Relaxed structures: P42/mnm SnO2(100) on Amm2 KNbO3(010)

3 cells of SnO2(100) on 2 of KNbO3(010), with [01-1] along [001]; the film is strained by +1.7% and −2.7% in the plane and +0.9% along its normal. The learned potential PET-MAD placed the film on the substrate, for up to three pairs of terminations. DFT then relaxed up to 6 Å on each side of the interface, with the rest of the substrate held and the rest of the film rigid, and the same atoms of each slab alone.

The interface (14 K, 14 Nb, 90 O and 24 Sn atoms), relaxed in r2SCAN+rVV10:
142
Lattice="0 5.7014 0 -7.9309 0 0 0 0 53.76" pbc="T T F"
O -5.947 1.568 7.347
O -1.982 1.568 7.347
K -7.929 0.03 8.312
K -3.964 0.03 8.312
O -3.966 3.104 8.602
O 0 3.104 8.602
Nb -5.949 2.7 8.701
Nb -1.983 2.7 8.701
O -5.948 4.515 9.931
O -1.983 4.515 9.931
O -5.949 1.567 10.135
O -1.984 1.567 10.135
Nb -5.934 5.601 11.449
Nb -1.968 5.601 11.449
O -3.967 0.091 11.472
O -0.002 0.091 11.472
K -7.928 2.858 11.497
K -3.962 2.858 11.497
O -5.948 1.504 12.89
O -1.983 1.504 12.89
O -5.948 4.355 12.864
O -1.983 4.355 12.864
Nb -5.948 2.756 14.298
Nb -1.983 2.756 14.298
O -3.965 2.938 14.298
O 0 2.938 14.298
K -3.965 5.684 14.298
K 0 5.684 14.298
O -5.948 1.504 15.706
O -1.983 1.504 15.706
O -5.948 4.355 15.731
O -1.983 4.355 15.731
O -3.965 0.087 17.139
O 0 0.087 17.139
K -3.965 2.833 17.139
K 0 2.833 17.139
Nb -5.948 5.606 17.139
Nb -1.983 5.606 17.139
O -5.948 4.355 18.547
O -1.983 4.355 18.547
O -5.948 1.504 18.573
O -1.983 1.504 18.573
Nb -5.948 2.756 19.981
Nb -1.983 2.756 19.981
O -3.965 2.938 19.981
O 0 2.938 19.981
K -3.965 5.684 19.981
K 0 5.684 19.981
O -5.963 1.511 21.411
O -1.977 1.491 21.361
O -5.961 4.35 21.427
O -1.977 4.351 21.428
O -3.994 0.092 22.769
K -7.923 2.832 22.78
K -3.942 2.845 22.813
Nb -5.899 5.61 22.809
O -7.923 0.08 22.857
Nb -1.934 5.612 22.852
O -2.044 1.536 24.148
O -5.903 4.372 24.267
O -2.068 4.391 24.263
O -5.878 1.504 24.363
O -0.069 3.067 25.356
K -3.948 0 25.522
K -7.801 0.004 25.646
Nb -1.862 2.707 25.654
Nb -5.878 2.83 25.672
O -3.977 3.036 25.864
O -1.868 1.004 26.632
O -6.606 1.909 27.133
O -6.321 4.465 27.306
O -1.508 3.256 27.618
O -4.252 0.997 27.813
Sn -2.403 1.309 28.541
Sn -7.557 3.122 28.488
Sn -4.995 5.12 28.707
O -0.508 1.444 29.394
O -3.057 5.173 29.44
O -5.763 3.406 29.558
O -0.414 4.316 30.011
O -5.816 0.545 30.13
O -3.12 2.388 30.1
Sn -2.284 4.084 30.941
Sn -7.658 0.332 30.973
Sn -4.983 2.245 31.015
O -1.551 0.104 31.87
O -6.848 2.021 31.89
O -4.152 3.933 31.888
O -1.527 2.954 32.447
O -4.186 1.077 32.471
O -6.833 4.873 32.459
Sn -2.334 1.272 33.365
Sn -7.622 3.173 33.365
Sn -4.978 5.073 33.365
O -0.493 1.483 34.288
O -5.78 3.383 34.288
O -3.137 5.284 34.288
O -5.779 0.533 34.841
O -3.135 2.433 34.841
O -0.492 4.334 34.841
Sn -7.62 0.323 35.763
Sn -4.977 2.224 35.763
Sn -2.333 4.124 35.763
O -1.531 0.114 36.685
O -6.818 2.014 36.685
O -4.175 3.915 36.685
O -4.176 1.064 37.239
O -1.533 2.964 37.239
O -6.82 4.865 37.239
Sn -2.334 1.272 38.161
Sn -7.622 3.173 38.161
Sn -4.978 5.073 38.161
O -0.493 1.483 39.083
O -5.78 3.383 39.083
O -3.137 5.284 39.083
O -5.779 0.533 39.636
O -3.135 2.433 39.636
O -0.492 4.334 39.636
Sn -7.62 0.323 40.559
Sn -4.977 2.224 40.559
Sn -2.333 4.124 40.559
O -1.539 0.119 41.461
O -6.826 2.02 41.461
O -4.183 3.921 41.461
O -4.183 1.074 42.051
O -1.54 2.974 42.051
O -6.827 4.875 42.051
Sn -2.328 1.269 42.95
Sn -7.615 3.169 42.95
Sn -4.971 5.069 42.95
O -0.451 1.435 43.822
O -5.738 3.336 43.822
O -3.094 5.236 43.822
O -5.699 0.425 44.522
O -3.056 2.326 44.522
O -0.412 4.226 44.522
Sn -7.65 0.374 45.378
Sn -5.006 2.274 45.378
Sn -2.363 4.175 45.378
O -6.678 1.817 46.394
O -4.034 3.718 46.394
O -1.391 5.619 46.394

The strained slab of P42/mnm SnO2(100) alone (48 O and 24 Sn atoms), relaxed in r2SCAN+rVV10:
72
Lattice="0 5.7014 0 -7.9309 0 0 0 0 32" pbc="T T F"
O -4.051 0.874 6.579
O -1.408 2.775 6.58
O -6.695 4.675 6.58
Sn -2.374 1.322 7.591
Sn -7.661 3.223 7.591
Sn -5.017 5.123 7.591
O -0.424 1.369 8.446
O -5.711 3.269 8.446
O -3.068 5.17 8.446
O -5.748 0.477 9.143
O -3.104 2.378 9.143
O -0.461 4.278 9.143
Sn -7.626 0.312 10.016
Sn -4.982 2.213 10.016
Sn -2.339 4.113 10.016
O -1.55 0.116 10.915
O -6.837 2.017 10.915
O -4.194 3.917 10.915
O -4.191 1.064 11.502
O -1.548 2.965 11.502
O -6.835 4.865 11.502
Sn -2.341 1.266 12.404
Sn -7.629 3.166 12.404
Sn -4.985 5.067 12.404
O -0.5 1.476 13.327
O -5.788 3.377 13.327
O -3.144 5.277 13.327
O -5.786 0.526 13.88
O -3.142 2.427 13.88
O -0.499 4.327 13.88
Sn -7.628 0.317 14.802
Sn -4.984 2.217 14.802
Sn -2.34 4.118 14.802
O -1.538 0.107 15.724
O -6.825 2.008 15.724
O -4.182 3.908 15.724
O -4.183 1.057 16.279
O -1.54 2.958 16.279
O -6.827 4.858 16.279
Sn -2.341 1.266 17.2
Sn -7.629 3.166 17.2
Sn -4.985 5.067 17.2
O -0.5 1.476 18.122
O -5.788 3.377 18.122
O -3.144 5.277 18.122
O -5.786 0.526 18.676
O -3.142 2.427 18.676
O -0.499 4.327 18.676
Sn -7.628 0.317 19.598
Sn -4.984 2.217 19.598
Sn -2.34 4.118 19.598
O -1.546 0.113 20.5
O -6.833 2.014 20.5
O -4.19 3.914 20.5
O -4.191 1.067 21.091
O -1.547 2.968 21.091
O -6.834 4.868 21.091
Sn -2.335 1.262 21.989
Sn -7.622 3.163 21.989
Sn -4.979 5.063 21.989
O -0.458 1.429 22.861
O -5.745 3.329 22.861
O -3.101 5.23 22.861
O -5.706 0.419 23.561
O -3.063 2.319 23.561
O -0.419 4.22 23.561
Sn -7.657 0.367 24.417
Sn -5.013 2.268 24.417
Sn -2.37 4.168 24.417
O -6.685 1.811 25.433
O -4.041 3.712 25.433
O -1.398 5.612 25.433
